Relaxed structures from a DFT study of AlCl3 adsorbed on W(110)

They can include metastable forms and reference structures, such as a clean host or a free molecule. Learned potentials proposed many of the starting structures, and made any amorphous part.

A slab (AlCl3W64), relaxed in rev-vdW-DF2 with the first 32 atoms held:
68
Lattice="10.9878 0 0 -3.6626 10.3594 0 0 0 25" pbc="T T F"
W 0 0 6
W 2.747 0 6
W 5.494 0 6
W 8.241 0 6
W -0.916 2.59 6
W 1.831 2.59 6
W 4.578 2.59 6
W 7.325 2.59 6
W -1.831 5.18 6
W 0.916 5.18 6
W 3.663 5.18 6
W 6.41 5.18 6
W -2.747 7.769 6
W 0 7.769 6
W 2.747 7.769 6
W 5.494 7.769 6
W 0.916 1.295 8.243
W 3.663 1.295 8.243
W 6.41 1.295 8.243
W 9.156 1.295 8.243
W 0 3.885 8.243
W 2.747 3.885 8.243
W 5.494 3.885 8.243
W 8.241 3.885 8.243
W -0.916 6.475 8.243
W 1.831 6.475 8.243
W 4.578 6.475 8.243
W 7.325 6.475 8.243
W -1.831 9.064 8.243
W 0.916 9.064 8.243
W 3.663 9.064 8.243
W 6.41 9.064 8.243
W -0.001 0 10.484
W 2.744 0.003 10.49
W 8.236 0.006 10.492
W 1.83 2.591 10.485
W 4.586 2.584 10.495
W 7.313 2.598 10.507
W 10.065 2.593 10.492
W -1.828 5.179 10.485
W 0.92 5.179 10.485
W 3.668 5.176 10.483
W 6.418 5.175 10.495
W -0.001 7.77 10.494
W 2.749 7.766 10.485
W 5.492 7.771 10.485
W 8.238 7.771 10.49
W 1.833 10.357 10.485
W 3.633 1.28 12.639
W 9.174 1.283 12.631
W 0.025 3.89 12.643
W 2.73 3.88 12.641
W -0.906 6.485 12.643
W 4.577 6.492 12.641
W 7.33 6.508 12.639
W 3.666 9.039 12.643
W 0.909 9.052 12.643
W 6.389 1.243 12.722
W 0.909 1.29 12.658
W 5.473 3.899 12.7
W 8.283 3.921 12.722
W 1.836 6.471 12.654
W -1.836 9.067 12.664
W 6.412 9.072 12.658
Al 6.787 2.972 14.86
Cl 5.044 4.202 15.423
Cl 6.526 0.895 15.473
Cl 8.658 3.908 15.474

A slab (AlCl3W64), relaxed in rev-vdW-DF2 with the first 32 atoms held:
68
Lattice="10.9878 0 0 -3.6626 10.3594 0 0 0 25" pbc="T T F"
W 0 0 6
W 2.747 0 6
W 5.494 0 6
W 8.241 0 6
W -0.916 2.59 6
W 1.831 2.59 6
W 4.578 2.59 6
W 7.325 2.59 6
W -1.831 5.18 6
W 0.916 5.18 6
W 3.663 5.18 6
W 6.41 5.18 6
W -2.747 7.769 6
W 0 7.769 6
W 2.747 7.769 6
W 5.494 7.769 6
W 0.916 1.295 8.243
W 3.663 1.295 8.243
W 6.41 1.295 8.243
W 9.156 1.295 8.243
W 0 3.885 8.243
W 2.747 3.885 8.243
W 5.494 3.885 8.243
W 8.241 3.885 8.243
W -0.916 6.475 8.243
W 1.831 6.475 8.243
W 4.578 6.475 8.243
W 7.325 6.475 8.243
W -1.831 9.064 8.243
W 0.916 9.064 8.243
W 3.663 9.064 8.243
W 6.41 9.064 8.243
W 2.744 0.014 10.482
W 5.494 0 10.494
W 1.827 2.592 10.488
W 4.574 2.591 10.491
W 7.323 2.588 10.489
W 10.057 2.588 10.475
W -1.832 5.182 10.51
W 0.928 5.195 10.464
W 3.666 5.178 10.482
W 6.413 5.169 10.489
W -2.743 7.768 10.505
W -0.009 7.778 10.498
W 2.748 7.77 10.485
W 5.496 7.764 10.487
W -3.655 10.358 10.49
W 4.578 10.353 10.486
W 6.387 1.283 12.645
W 9.158 1.294 12.639
W 5.47 3.88 12.642
W 1.835 6.473 12.644
W 0.912 1.291 12.67
W 3.653 1.282 12.657
W 0.019 3.888 12.654
W 2.743 3.882 12.658
W 8.215 3.856 12.741
W -0.855 6.446 12.7
W 4.589 6.48 12.656
W 7.287 6.507 12.665
W -1.841 9.1 12.693
W 0.923 9.066 12.652
W 3.661 9.058 12.66
W 6.359 9.104 12.653
Cl -2.196 7.389 14.594
Al -0.787 4.407 15.031
Cl 7.979 4.004 15.316
Cl -0.017 4.849 16.948

A slab (AlCl3W64), relaxed in rev-vdW-DF2 with the first 32 atoms held:
68
Lattice="10.9878 0 0 -3.6626 10.3594 0 0 0 25" pbc="T T F"
W 0 0 6
W 2.747 0 6
W 5.494 0 6
W 8.241 0 6
W -0.916 2.59 6
W 1.831 2.59 6
W 4.578 2.59 6
W 7.325 2.59 6
W -1.831 5.18 6
W 0.916 5.18 6
W 3.663 5.18 6
W 6.41 5.18 6
W -2.747 7.769 6
W 0 7.769 6
W 2.747 7.769 6
W 5.494 7.769 6
W 0.916 1.295 8.243
W 3.663 1.295 8.243
W 6.41 1.295 8.243
W 9.156 1.295 8.243
W 0 3.885 8.243
W 2.747 3.885 8.243
W 5.494 3.885 8.243
W 8.241 3.885 8.243
W -0.916 6.475 8.243
W 1.831 6.475 8.243
W 4.578 6.475 8.243
W 7.325 6.475 8.243
W -1.831 9.064 8.243
W 0.916 9.064 8.243
W 3.663 9.064 8.243
W 6.41 9.064 8.243
W 8.235 0.002 10.483
W -0.915 2.591 10.488
W 1.832 2.604 10.502
W 4.587 2.611 10.467
W 7.328 2.591 10.483
W -1.819 5.17 10.493
W 0.918 5.174 10.506
W 3.669 5.182 10.492
W 6.418 5.182 10.49
W -2.744 7.762 10.495
W -0.012 7.776 10.491
W 2.743 7.771 10.492
W 5.493 7.769 10.495
W -0.924 10.343 10.474
W 1.829 10.357 10.482
W 7.323 10.355 10.489
W 0.844 1.249 12.635
W 3.711 1.319 12.619
W 9.117 1.282 12.65
W 1.835 6.513 12.634
W 6.368 9.036 12.635
W 6.417 1.294 12.661
W -0.019 3.897 12.718
W 2.773 3.873 12.725
W 5.492 3.888 12.65
W 8.256 3.878 12.658
W -0.911 6.493 12.658
W 4.579 6.472 12.661
W 7.329 6.462 12.657
W -1.797 9.056 12.713
W 0.915 9.1 12.675
W 3.654 9.072 12.663
Cl 1.333 3.824 14.921
Cl -2.594 10.298 14.897
Al 2.807 1.746 14.991
Cl 3.278 1.806 17.047

A slab (AlCl3W64), relaxed in rev-vdW-DF2 with the first 32 atoms held:
68
Lattice="10.9878 0 0 -3.6626 10.3594 0 0 0 25" pbc="T T F"
W 0 0 6
W 2.747 0 6
W 5.494 0 6
W 8.241 0 6
W -0.916 2.59 6
W 1.831 2.59 6
W 4.578 2.59 6
W 7.325 2.59 6
W -1.831 5.18 6
W 0.916 5.18 6
W 3.663 5.18 6
W 6.41 5.18 6
W -2.747 7.769 6
W 0 7.769 6
W 2.747 7.769 6
W 5.494 7.769 6
W 0.916 1.295 8.243
W 3.663 1.295 8.243
W 6.41 1.295 8.243
W 9.156 1.295 8.243
W 0 3.885 8.243
W 2.747 3.885 8.243
W 5.494 3.885 8.243
W 8.241 3.885 8.243
W -0.916 6.475 8.243
W 1.831 6.475 8.243
W 4.578 6.475 8.243
W 7.325 6.475 8.243
W -1.831 9.064 8.243
W 0.916 9.064 8.243
W 3.663 9.064 8.243
W 6.41 9.064 8.243
W 2.742 0.003 10.487
W 5.489 0.002 10.492
W -0.907 2.583 10.498
W 1.829 2.604 10.482
W 4.579 2.589 10.483
W 7.337 2.583 10.499
W -1.821 5.171 10.499
W 0.917 5.181 10.487
W 3.668 5.181 10.485
W 6.413 5.177 10.48
W -2.746 7.769 10.483
W -0.004 7.774 10.492
W 2.747 7.77 10.492
W 5.494 7.764 10.485
W 4.578 10.357 10.487
W 7.311 10.357 10.482
W 6.379 1.284 12.641
W 2.76 3.887 12.641
W 8.218 3.901 12.628
W -0.916 6.507 12.642
W 1.841 6.49 12.643
W 3.651 9.05 12.643
W 6.412 9.051 12.641
W 0.908 1.3 12.656
W 3.648 1.296 12.659
W 5.491 3.883 12.651
W 4.587 6.468 12.654
W 7.326 6.478 12.651
W -1.837 9.078 12.659
W 0.911 9.068 12.661
W 9.141 1.262 12.752
W 0.026 3.91 12.752
Al -0.108 2.019 15.042
Cl 8.673 1.47 15.268
Cl -0.323 4.282 15.268
Cl 0.942 1.273 16.724

A slab (AlCl3W64), relaxed in rev-vdW-DF2 with the first 32 atoms held:
68
Lattice="10.9878 0 0 -3.6626 10.3594 0 0 0 25" pbc="T T F"
W 0 0 6
W 2.747 0 6
W 5.494 0 6
W 8.241 0 6
W -0.916 2.59 6
W 1.831 2.59 6
W 4.578 2.59 6
W 7.325 2.59 6
W -1.831 5.18 6
W 0.916 5.18 6
W 3.663 5.18 6
W 6.41 5.18 6
W -2.747 7.769 6
W 0 7.769 6
W 2.747 7.769 6
W 5.494 7.769 6
W 0.916 1.295 8.243
W 3.663 1.295 8.243
W 6.41 1.295 8.243
W 9.156 1.295 8.243
W 0 3.885 8.243
W 2.747 3.885 8.243
W 5.494 3.885 8.243
W 8.241 3.885 8.243
W -0.916 6.475 8.243
W 1.831 6.475 8.243
W 4.578 6.475 8.243
W 7.325 6.475 8.243
W -1.831 9.064 8.243
W 0.916 9.064 8.243
W 3.663 9.064 8.243
W 6.41 9.064 8.243
W 2.761 0.003 10.482
W 5.494 0.002 10.487
W -0.912 2.586 10.492
W 1.83 2.591 10.483
W 4.578 2.596 10.485
W 7.326 2.59 10.492
W 0.905 5.188 10.499
W 3.659 5.182 10.48
W 6.404 5.178 10.485
W 9.154 5.178 10.487
W -0.009 7.776 10.498
W 2.735 7.777 10.499
W 5.493 7.77 10.483
W 8.243 7.756 10.482
W -3.658 10.356 10.487
W 4.583 10.357 10.492
W 3.661 1.308 12.64
W 6.421 1.309 12.643
W 0 3.852 12.641
W 8.231 3.869 12.643
W 1.854 6.458 12.628
W 7.312 6.472 12.64
W 3.693 9.075 12.641
W 0.922 1.282 12.659
W 9.161 1.292 12.661
W 2.746 3.881 12.651
W 5.485 3.891 12.654
W 4.581 6.476 12.651
W -1.824 9.059 12.656
W 6.424 9.063 12.659
W -0.942 6.449 12.752
W 0.931 9.097 12.752
Al -0.813 8.344 15.043
Cl -0.598 6.08 15.267
Cl 1.394 8.895 15.267
Cl -1.857 9.084 16.73
